Relaxed structures: R-3m Sr3P2O8(0001) on R-3c Al2O3(01-12)

2 cells of Sr3P2O8(0001) on 2 of Al2O3(01-12), with [1-210] along [01-1-1]; the film is strained by +2.2% and −4.6% in the plane and +1.1% along its normal. The learned potential PET-MAD placed the film on the substrate, for up to three pairs of terminations. DFT then relaxed up to 6 Å on each side of the interface, with the rest of the substrate held and the rest of the film rigid, and the same atoms of each slab alone.

The interface (40 Al, 108 O, 12 P and 18 Sr atoms), relaxed in r2SCAN+rVV10:
178
Lattice="0 5.1145 0 -9.4981 0 0 0 0 50.4" pbc="T T F"
O -6.357 1.017 7.009
O -1.608 1.017 7.009
O -5.515 3.575 7.011
O -0.766 3.575 7.011
Al -4.884 0.123 7.418
Al -0.135 0.123 7.418
Al -6.988 2.68 7.418
Al -2.239 2.68 7.418
O -8.568 1.597 7.924
O -3.819 1.597 7.924
O -8.053 4.154 7.924
O -3.304 4.154 7.924
Al -7.141 0.474 8.699
Al -2.392 0.474 8.699
Al -9.48 3.032 8.7
Al -4.731 3.032 8.7
O -6.388 2.291 9.149
O -1.639 2.291 9.149
O -5.484 4.849 9.149
O -0.735 4.849 9.149
O -7.86 0.562 10.425
O -3.111 0.562 10.425
O -8.762 3.118 10.426
O -4.013 3.118 10.426
Al -7.122 2.348 10.811
Al -2.373 2.348 10.811
Al -4.75 4.905 10.812
Al -0.001 4.905 10.812
O -5.669 1.233 11.519
O -0.92 1.233 11.519
O -6.203 3.791 11.519
O -1.454 3.791 11.519
Al -7.124 0.119 12.227
Al -2.375 0.119 12.227
Al -4.749 2.676 12.227
Al 0 2.676 12.227
O -7.851 1.909 12.582
O -3.102 1.909 12.582
O -8.771 4.466 12.582
O -4.022 4.466 12.582
O -6.396 0.206 13.928
O -1.647 0.206 13.928
O -5.476 2.763 13.928
O -0.727 2.763 13.928
Al -7.124 1.996 14.283
Al -2.375 1.996 14.283
Al -4.749 4.553 14.283
Al 0 4.553 14.283
O -8.578 0.881 14.991
O -3.829 0.881 14.991
O -8.044 3.438 14.991
O -3.295 3.438 14.991
Al -4.749 2.323 15.699
Al 0 2.323 15.699
Al -7.124 4.881 15.699
Al -2.375 4.881 15.699
O -6.396 1.556 16.054
O -1.647 1.556 16.054
O -5.476 4.114 16.054
O -0.727 4.114 16.054
O -8.771 2.411 17.399
O -4.022 2.411 17.399
O -7.851 4.968 17.399
O -3.102 4.968 17.399
Al -7.124 1.643 17.755
Al -2.375 1.643 17.755
Al -4.749 4.201 17.755
Al 0 4.201 17.755
O -0.925 0.528 18.45
O -6.199 3.084 18.449
O -5.664 0.528 18.451
O -1.461 3.087 18.454
Al -9.496 1.962 19.162
Al -4.745 1.972 19.163
Al -7.129 4.517 19.157
Al -2.375 4.534 19.167
O -7.856 1.188 19.531
O -8.769 3.747 19.532
O -3.102 1.209 19.568
O -4.018 3.767 19.566
O -5.492 2.029 20.825
O -0.709 2.03 20.845
O -6.414 4.582 20.837
O -1.629 4.598 20.836
Al -7.137 1.218 21.243
Al -2.331 1.333 21.282
Al -9.489 3.777 21.253
Al -4.779 3.891 21.274
O -8.565 0.104 22
O -8.057 2.662 21.967
O -3.808 0.188 22.06
O -3.304 2.741 22.055
Al -4.864 1.685 22.509
Al -2.252 4.243 22.522
Al -9.464 1.58 22.715
Al -7.147 4.119 22.668
O -6.312 0.738 22.968
O -1.593 0.784 23.002
O -5.515 3.342 22.964
O -0.817 3.299 22.992
O -8.709 1.512 24.47
O -7.797 3.849 24.463
Sr -5.724 4.874 25.13
Sr -1.555 2.277 25.186
P -7.885 2.539 25.298
O -3.649 0.988 25.717
O -6.476 2.106 25.706
O -3.63 3.633 25.655
O -1.495 4.857 26.015
P -2.987 4.856 26.331
O -8.712 2.766 26.589
Sr -9.194 5.045 27.527
Sr -4.52 2.33 27.62
O -6.388 4.865 27.601
O -1.732 2.205 27.657
O -3.336 4.814 27.831
P -1.533 2.349 29.149
P -6.287 4.893 29.126
O -0.769 3.632 29.547
O -5.563 1.037 29.632
O -0.691 1.163 29.684
O -5.575 3.643 29.663
O -7.747 4.916 29.676
O -2.954 2.351 29.795
Sr -7.865 2.361 30.205
Sr -3.116 4.918 30.205
Sr -4.728 2.36 31.798
Sr -9.477 4.918 31.798
O -7.046 1.046 32.316
O -2.28 1.117 32.31
O -2.297 3.603 32.316
O -7.029 3.674 32.31
O -0.097 2.356 32.376
O -4.846 4.913 32.376
P -1.569 2.362 32.865
P -6.318 4.919 32.865
Sr -7.881 2.362 34.328
O -4.64 2.355 34.261
O -9.389 4.913 34.261
Sr -3.132 4.92 34.328
O -1.616 2.362 34.394
O -6.365 4.919 34.394
P -4.69 2.358 35.79
P -9.439 4.916 35.79
O -8.728 1.046 36.345
O -3.965 1.117 36.343
O -6.163 2.366 36.277
O -3.978 3.603 36.345
O -8.713 3.674 36.343
O -1.413 4.924 36.277
Sr -1.533 2.361 36.858
Sr -6.282 4.918 36.858
Sr -7.894 2.36 38.452
Sr -3.144 4.918 38.452
O -5.497 1.117 38.95
O -0.745 1.052 38.957
O -3.302 2.359 38.999
O -5.494 3.61 38.957
O -0.748 3.675 38.95
O -8.052 4.916 38.999
P -4.772 2.361 39.487
P -0.023 4.918 39.487
O -7.787 2.352 40.9
O -3.038 4.909 40.9
O -4.798 2.357 41.019
Sr -1.649 2.366 41.012
Sr -6.398 4.923 41.012
O -0.049 4.914 41.019
P -7.906 2.361 42.439
P -3.157 4.919 42.439
O -9.39 2.355 42.877
O -4.641 4.912 42.877
O -7.214 1.126 43.03
O -2.478 1.051 43.022
O -7.227 3.608 43.022
O -2.465 3.683 43.03
Sr -4.805 2.359 43.348
Sr -0.056 4.916 43.348

The strained slab of R-3m Sr3P2O8(0001) alone (48 O, 12 P and 18 Sr atoms), relaxed in r2SCAN+rVV10:
78
Lattice="0 5.1145 0 -9.4981 0 0 0 0 32" pbc="T T F"
Sr -1.452 2.369 6.981
Sr -6.202 4.927 6.981
O -3.789 1.047 7.292
O -8.526 1.123 7.293
O -8.539 3.604 7.292
O -3.777 3.68 7.293
O -6.362 2.373 7.447
O -1.613 4.93 7.447
P -7.848 2.367 7.883
P -3.098 4.924 7.883
Sr -4.603 2.368 9.319
O -1.466 2.369 9.306
Sr -9.352 4.925 9.319
O -6.215 4.926 9.306
O -7.971 2.367 9.421
O -3.222 4.924 9.421
P -1.487 2.367 10.841
P -6.236 4.925 10.841
O -2.956 2.366 11.33
O -7.705 4.923 11.33
O -5.513 1.058 11.37
O -0.761 1.121 11.367
O -0.764 3.615 11.37
O -5.51 3.678 11.367
Sr -7.858 2.368 11.877
Sr -3.109 4.925 11.877
Sr -4.721 2.367 13.471
Sr -9.47 4.924 13.471
O -7.039 1.053 13.989
O -2.273 1.123 13.982
O -0.09 2.362 14.048
O -2.29 3.61 13.989
O -7.022 3.681 13.982
O -4.839 4.919 14.048
P -1.562 2.369 14.537
P -6.311 4.926 14.537
O -4.633 2.362 15.934
O -9.382 4.919 15.934
Sr -7.874 2.369 16
Sr -3.125 4.926 16
O -1.609 2.369 16.067
O -6.358 4.926 16.067
P -4.683 2.365 17.463
P -9.432 4.922 17.463
O -6.156 2.373 17.95
O -1.407 4.93 17.95
O -8.721 1.052 18.017
O -3.958 1.124 18.016
O -3.971 3.61 18.017
O -8.707 3.681 18.016
Sr -1.526 2.368 18.53
Sr -6.275 4.925 18.53
Sr -7.887 2.367 20.124
Sr -3.138 4.924 20.124
O -5.49 1.124 20.623
O -0.738 1.059 20.63
O -5.487 3.616 20.63
O -0.741 3.681 20.623
O -3.295 2.365 20.672
O -8.044 4.923 20.672
P -4.765 2.368 21.16
P -0.016 4.925 21.16
O -7.78 2.358 22.573
O -3.031 4.916 22.573
O -4.791 2.363 22.692
Sr -1.642 2.372 22.685
Sr -6.391 4.93 22.685
O -0.042 4.92 22.692
P -7.899 2.368 24.112
P -3.15 4.925 24.112
O -9.383 2.361 24.55
O -4.634 4.919 24.55
O -7.207 1.133 24.703
O -2.471 1.058 24.695
O -7.22 3.615 24.695
O -2.458 3.69 24.703
Sr -4.798 2.366 25.021
Sr -0.049 4.923 25.021
